Relaxed structures from a DFT study of CH3NCC(CH2)O adsorbed on Ni-terminated δ-Ni2Si(100) (axes b < a < c)

They can include metastable forms and reference structures, such as a clean host or a free molecule. Learned potentials proposed many of the starting structures, and made any amorphous part.

A slab (C4H5NNi48OSi24), relaxed in rev-vdW-DF2 with the first 32 atoms held:
83
Lattice="10.2355 0 0 -0.551 10.2207 0 0 0 25" pbc="T T F"
Ni 0.311 1.679 6
Ni 7.85 4.234 6
Ni 5.154 6.789 6
Ni 2.457 9.344 6
Ni 4.737 0.949 6.646
Ni 2.041 3.504 6.646
Ni 9.58 6.059 6.646
Ni 6.883 8.614 6.646
Si 9.008 0.055 6.872
Si 6.311 2.61 6.872
Si 3.615 5.165 6.872
Si 0.918 7.72 6.872
Si 2.542 1.332 7.232
Si -0.155 3.887 7.232
Si 7.384 6.443 7.232
Si 4.687 8.998 7.232
Ni 8.507 2.226 7.459
Ni 5.81 4.782 7.459
Ni 3.114 7.337 7.459
Ni 0.417 9.892 7.459
Ni 6.777 0.401 8.104
Ni 4.081 2.956 8.104
Ni 1.384 5.511 8.104
Ni 8.923 8.067 8.104
Ni 0.762 2.154 8.508
Ni 8.3 4.709 8.508
Ni 5.604 7.264 8.508
Ni 2.907 9.819 8.508
Ni 9.268 0.329 9.154
Ni 6.571 2.884 9.154
Ni 3.874 5.439 9.154
Ni 1.178 7.994 9.154
Si 5.003 1.206 9.311
Si 2.286 3.761 9.291
Si 9.826 6.343 9.352
Si 7.146 8.884 9.367
Si 6.058 5.038 9.721
Si 3.36 7.598 9.735
Si 8.74 2.488 9.804
Si 0.65 10.132 9.799
Ni 2.786 1.575 9.913
Ni 0.086 4.156 9.929
Ni 4.926 9.244 9.938
Ni 7.615 6.687 9.964
Ni 7.221 0.827 10.524
Ni 9.325 8.521 10.539
Ni 4.582 3.373 10.572
Ni 1.77 6.086 10.619
Ni 0.374 1.74 11.047
Ni 5.177 6.787 11.013
Ni 7.729 4.275 11.134
Ni 2.485 9.275 11.088
Ni 4.698 0.931 11.537
Ni 2.046 3.483 11.523
Ni 9.546 6.002 11.585
Ni 6.838 8.57 11.604
Si 3.59 5.152 11.686
Si 6.271 2.564 12.139
Si 2.529 1.29 12.248
Ni 8.502 2.18 12.22
Si 0.856 7.653 12.209
Ni 0.372 9.869 12.221
Si -0.166 3.861 12.26
Si 7.329 6.398 12.31
Si 4.649 8.995 12.254
Si 8.367 10.176 12.319
Ni 3.169 7.266 12.526
Ni 5.645 4.791 12.585
Ni 6.716 0.389 12.869
Ni 8.888 7.997 12.888
Ni 4.069 2.859 12.966
Ni 1.357 5.437 12.981
C 4.343 4.697 14.089
C 3.373 5.848 14.41
C 3.85 7.188 14.468
H 4.932 7.324 14.529
N 4.24 3.569 14.731
O 2.161 5.492 14.732
H 3.236 7.896 15.034
H 2.446 3.142 15.73
C 3.509 3.313 15.962
H 3.925 2.414 16.434
H 3.584 4.167 16.651

A slab (C4H5NNi48OSi24), relaxed in rev-vdW-DF2 with the first 32 atoms held:
83
Lattice="10.2355 0 0 -0.551 10.2207 0 0 0 25" pbc="T T F"
Ni 0.311 1.679 6
Ni 7.85 4.234 6
Ni 5.154 6.789 6
Ni 2.457 9.344 6
Ni 4.737 0.949 6.646
Ni 2.041 3.504 6.646
Ni 9.58 6.059 6.646
Ni 6.883 8.614 6.646
Si 9.008 0.055 6.872
Si 6.311 2.61 6.872
Si 3.615 5.165 6.872
Si 0.918 7.72 6.872
Si 2.542 1.332 7.232
Si -0.155 3.887 7.232
Si 7.384 6.443 7.232
Si 4.687 8.998 7.232
Ni 8.507 2.226 7.459
Ni 5.81 4.782 7.459
Ni 3.114 7.337 7.459
Ni 0.417 9.892 7.459
Ni 6.777 0.401 8.104
Ni 4.081 2.956 8.104
Ni 1.384 5.511 8.104
Ni 8.923 8.067 8.104
Ni 0.762 2.154 8.508
Ni 8.3 4.709 8.508
Ni 5.604 7.264 8.508
Ni 2.907 9.819 8.508
Ni 9.268 0.329 9.154
Ni 6.571 2.884 9.154
Ni 3.874 5.439 9.154
Ni 1.178 7.994 9.154
Si 2.292 3.779 9.346
Si 4.991 1.222 9.356
Si 9.839 6.324 9.363
Si 7.141 8.886 9.351
Si 8.728 2.462 9.773
Si 6.055 5.015 9.786
Si 3.344 7.59 9.776
Si 0.635 10.138 9.769
Ni 2.773 1.605 9.939
Ni 7.62 6.683 9.92
Ni 4.915 9.24 9.924
Ni 0.08 4.131 9.953
Ni 7.155 0.816 10.514
Ni 9.329 8.467 10.52
Ni 4.516 3.406 10.555
Ni 1.806 5.961 10.561
Ni 0.351 1.74 11.041
Ni 5.222 6.831 11.019
Ni 2.498 9.434 11.041
Ni 7.919 4.273 11.072
Ni 4.691 0.998 11.603
Ni 1.958 3.538 11.644
Ni 9.619 5.974 11.62
Ni 6.862 8.588 11.58
Si 3.656 5.216 12.007
Ni 8.436 2.14 12.134
Si 2.45 1.222 12.216
Si 7.415 6.414 12.249
Ni 3.131 7.408 12.189
Si 0.852 7.679 12.227
Ni 0.33 9.833 12.157
Si 6.244 2.55 12.321
Ni 5.834 4.762 12.251
Si 4.688 9.044 12.258
Si 8.369 10.179 12.315
Si 9.975 3.8 12.39
Ni 6.742 0.377 12.907
Ni 8.894 8.008 12.893
Ni 4.028 3.079 12.956
Ni 1.548 5.66 12.959
C 2.239 3.283 13.606
N 2.505 1.967 13.897
O -0.007 3.762 14.14
C 1.309 4.171 14.325
C 1.632 5.343 15.007
C 2.384 1.381 15.232
H 2.949 0.439 15.255
H 2.655 5.504 15.348
H 1.322 1.175 15.44
H 0.83 5.883 15.513
H 2.781 2.074 15.986

A slab (C4H5NNi48OSi24), relaxed in rev-vdW-DF2 with the first 32 atoms held:
83
Lattice="10.2355 0 0 -0.551 10.2207 0 0 0 25" pbc="T T F"
Ni 0.311 1.679 6
Ni 7.85 4.234 6
Ni 5.154 6.789 6
Ni 2.457 9.344 6
Ni 4.737 0.949 6.646
Ni 2.041 3.504 6.646
Ni 9.58 6.059 6.646
Ni 6.883 8.614 6.646
Si 9.008 0.055 6.872
Si 6.311 2.61 6.872
Si 3.615 5.165 6.872
Si 0.918 7.72 6.872
Si 2.542 1.332 7.232
Si -0.155 3.887 7.232
Si 7.384 6.443 7.232
Si 4.687 8.998 7.232
Ni 8.507 2.226 7.459
Ni 5.81 4.782 7.459
Ni 3.114 7.337 7.459
Ni 0.417 9.892 7.459
Ni 6.777 0.401 8.104
Ni 4.081 2.956 8.104
Ni 1.384 5.511 8.104
Ni 8.923 8.067 8.104
Ni 0.762 2.154 8.508
Ni 8.3 4.709 8.508
Ni 5.604 7.264 8.508
Ni 2.907 9.819 8.508
Ni 9.268 0.329 9.154
Ni 6.571 2.884 9.154
Ni 3.874 5.439 9.154
Ni 1.178 7.994 9.154
Si 4.99 1.224 9.334
Si 9.835 6.332 9.346
Si 7.149 8.875 9.327
Si 2.294 3.777 9.354
Si 8.723 2.477 9.783
Si 6.032 5.019 9.774
Si 3.354 7.567 9.788
Si 0.648 10.137 9.766
Ni 2.766 1.57 9.929
Ni 0.072 4.144 9.931
Ni 7.621 6.685 9.94
Ni 4.938 9.244 9.9
Ni 4.458 3.363 10.506
Ni 1.798 5.96 10.534
Ni 7.185 0.827 10.575
Ni 9.368 8.503 10.573
Ni 0.351 1.755 11.025
Ni 2.522 9.378 11.021
Ni 7.897 4.316 11.063
Ni 5.23 6.837 11.079
Ni 4.736 0.921 11.567
Ni 2.01 3.499 11.59
Ni 9.51 6.111 11.597
Ni 6.934 8.549 11.57
Si 9.008 0.072 12.001
Ni 5.723 4.677 12.121
Ni 8.48 2.241 12.215
Ni 3.11 7.306 12.232
Si 0.897 7.684 12.161
Si 4.68 8.979 12.181
Ni 0.454 9.915 12.178
Si 2.556 1.341 12.261
Si 6.241 2.501 12.304
Si -0.185 3.925 12.256
Si 3.525 5.092 12.317
Si 7.292 6.323 12.361
Ni 4.048 2.916 12.902
Ni 1.335 5.51 12.897
Ni 6.767 0.335 12.969
Ni 8.972 8.215 13.023
O 7.262 6.339 14.121
C 7.627 8.708 14.258
N 6.708 9.552 14.54
C 8.056 7.364 14.589
H 9.777 6.136 14.934
C 9.397 7.16 14.918
H -0.279 7.924 15.456
H 4.864 9.194 15.466
C 5.905 9.404 15.756
H 6.471 0.131 16.312
H 6.288 8.588 16.387

A slab (C4H5NNi48OSi24), relaxed in rev-vdW-DF2 with the first 32 atoms held:
83
Lattice="10.2355 0 0 -0.551 10.2207 0 0 0 25" pbc="T T F"
Ni 0.311 1.679 6
Ni 7.85 4.234 6
Ni 5.154 6.789 6
Ni 2.457 9.344 6
Ni 4.737 0.949 6.646
Ni 2.041 3.504 6.646
Ni 9.58 6.059 6.646
Ni 6.883 8.614 6.646
Si 9.008 0.055 6.872
Si 6.311 2.61 6.872
Si 3.615 5.165 6.872
Si 0.918 7.72 6.872
Si 2.542 1.332 7.232
Si -0.155 3.887 7.232
Si 7.384 6.443 7.232
Si 4.687 8.998 7.232
Ni 8.507 2.226 7.459
Ni 5.81 4.782 7.459
Ni 3.114 7.337 7.459
Ni 0.417 9.892 7.459
Ni 6.777 0.401 8.104
Ni 4.081 2.956 8.104
Ni 1.384 5.511 8.104
Ni 8.923 8.067 8.104
Ni 0.762 2.154 8.508
Ni 8.3 4.709 8.508
Ni 5.604 7.264 8.508
Ni 2.907 9.819 8.508
Ni 9.268 0.329 9.154
Ni 6.571 2.884 9.154
Ni 3.874 5.439 9.154
Ni 1.178 7.994 9.154
Si 2.302 3.762 9.301
Si 4.991 1.22 9.362
Si 9.831 6.337 9.351
Si 7.14 8.889 9.351
Si 8.74 2.456 9.799
Si 6.042 5.029 9.773
Si 3.326 7.589 9.79
Si 0.638 10.125 9.779
Ni 0.087 4.134 9.894
Ni 7.61 6.685 9.933
Ni 4.919 9.248 9.928
Ni 2.773 1.573 9.95
Ni 7.186 0.846 10.539
Ni 4.529 3.384 10.522
Ni 9.309 8.476 10.516
Ni 1.782 5.946 10.579
Ni 7.903 4.279 11.021
Ni 5.183 6.853 11.039
Ni 2.513 9.448 11.046
Ni 0.374 1.699 11.09
Ni 2.036 3.453 11.511
Ni 4.689 0.986 11.615
Ni 9.581 6.017 11.594
Ni 6.852 8.604 11.582
Si 3.603 5.202 12.008
Ni 0.362 9.777 12.136
Ni 8.467 2.206 12.221
Si -0.177 3.855 12.181
Ni 5.822 4.77 12.193
Ni 3.069 7.376 12.215
Si 6.229 2.549 12.296
Si 7.38 6.436 12.263
Si 4.663 9.034 12.264
Si 8.383 10.214 12.275
Si 2.523 1.244 12.421
Si 0.833 7.581 12.352
Ni 6.741 0.379 12.911
Ni 3.97 3.112 12.882
Ni 8.874 8.029 12.898
Ni 1.431 5.396 12.982
O 2.368 0.977 14.126
C 2.715 3.303 14.283
N 1.919 4.316 14.514
C 2.659 1.997 14.996
H 0.157 4.952 15.455
C 1.057 4.377 15.703
H 0.781 3.372 16.058
C 2.908 1.769 16.295
H 1.588 4.904 16.511
H 2.907 0.754 16.691
H 3.139 2.595 16.965

A slab (C4H5NNi48OSi24), relaxed in rev-vdW-DF2 with the first 32 atoms held:
83
Lattice="10.2355 0 0 -0.551 10.2207 0 0 0 25" pbc="T T F"
Ni 0.311 1.679 6
Ni 7.85 4.234 6
Ni 5.154 6.789 6
Ni 2.457 9.344 6
Ni 4.737 0.949 6.646
Ni 2.041 3.504 6.646
Ni 9.58 6.059 6.646
Ni 6.883 8.614 6.646
Si 9.008 0.055 6.872
Si 6.311 2.61 6.872
Si 3.615 5.165 6.872
Si 0.918 7.72 6.872
Si 2.542 1.332 7.232
Si -0.155 3.887 7.232
Si 7.384 6.443 7.232
Si 4.687 8.998 7.232
Ni 8.507 2.226 7.459
Ni 5.81 4.782 7.459
Ni 3.114 7.337 7.459
Ni 0.417 9.892 7.459
Ni 6.777 0.401 8.104
Ni 4.081 2.956 8.104
Ni 1.384 5.511 8.104
Ni 8.923 8.067 8.104
Ni 0.762 2.154 8.508
Ni 8.3 4.709 8.508
Ni 5.604 7.264 8.508
Ni 2.907 9.819 8.508
Ni 9.268 0.329 9.154
Ni 6.571 2.884 9.154
Ni 3.874 5.439 9.154
Ni 1.178 7.994 9.154
Si 9.849 6.323 9.338
Si 7.125 8.877 9.266
Si 4.986 1.229 9.361
Si 2.305 3.776 9.37
Si 8.767 2.495 9.72
Si 0.666 10.153 9.729
Si 6.048 5.02 9.797
Si 3.342 7.593 9.801
Ni 0.088 4.136 9.946
Ni 7.633 6.694 9.906
Ni 4.921 9.261 9.929
Ni 2.777 1.577 9.961
Ni 4.485 3.404 10.534
Ni 1.819 5.938 10.532
Ni 7.191 0.977 10.57
Ni 9.462 8.488 10.611
Ni 5.194 6.824 11.05
Ni 0.292 1.657 11.059
Ni 7.879 4.138 11.088
Ni 2.36 9.379 11.107
Ni 6.857 8.584 11.473
Ni 4.742 0.87 11.607
Ni 1.99 3.442 11.604
Ni 9.516 6.036 11.572
Si 8.977 0.023 11.722
Si 6.237 2.527 12.204
Ni 5.758 4.741 12.221
Si 7.337 6.385 12.221
Ni 3.09 7.292 12.219
Si 0.851 7.643 12.174
Si 2.518 1.274 12.285
Si -0.199 3.864 12.266
Si 3.519 5.064 12.307
Si 4.681 8.95 12.268
Ni 8.5 2.195 12.624
Ni 0.326 9.867 12.608
Ni 6.883 0.301 12.941
Ni 4.044 2.882 12.888
Ni 1.317 5.477 12.878
Ni 8.76 8.028 12.956
C 8.352 0.477 14.184
N 8.669 1.704 14.486
C 8.751 9.549 14.53
O -0.204 9.856 14.489
C 8.266 8.279 14.917
H 0.417 2.15 15.01
H 7.199 8.174 15.121
C 9.652 2.129 15.471
H 8.948 7.612 15.451
H 9.393 3.141 15.812
H 9.675 1.438 16.327
